Relaxed crystal structures

SrPt3O4 (Pm-3n), relaxed in r2SCAN:
{"group": "Pm-3n", "cell": {"a": 5.872}, "sites": [["Sr", "2a", 0, 0, 0], ["Pt", "6c", 0.25, 0, 0.5], ["O", "8e", 0.25, 0.25, 0.25]]}

SrTcO3 (Imma), relaxed in r2SCAN:
{"group": "Imma", "cell": {"a": 5.577, "b": 7.88, "c": 5.632}, "sites": [["Sr", "4e", 0, 0.25, 0.997], ["Tc", "4b", 0, 0, 0.5], ["O", "4e", 0, 0.25, 0.4459], ["O", "8g", 0.25, 0.0284, 0.75]]}

SrTcO3 (P63/mmc), relaxed in r2SCAN:
{"group": "P6_3/mmc", "cell": {"a": 5.642, "c": 9.334}, "sites": [["Sr", "2a", 0, 0, 0], ["Sr", "2c", "1/3", "2/3", 0.25], ["Tc", "4f", "1/3", "2/3", 0.619], ["O", "6g", 0.5, 0, 0], ["O", "6h", 0.1695, 0.339, 0.75]]}
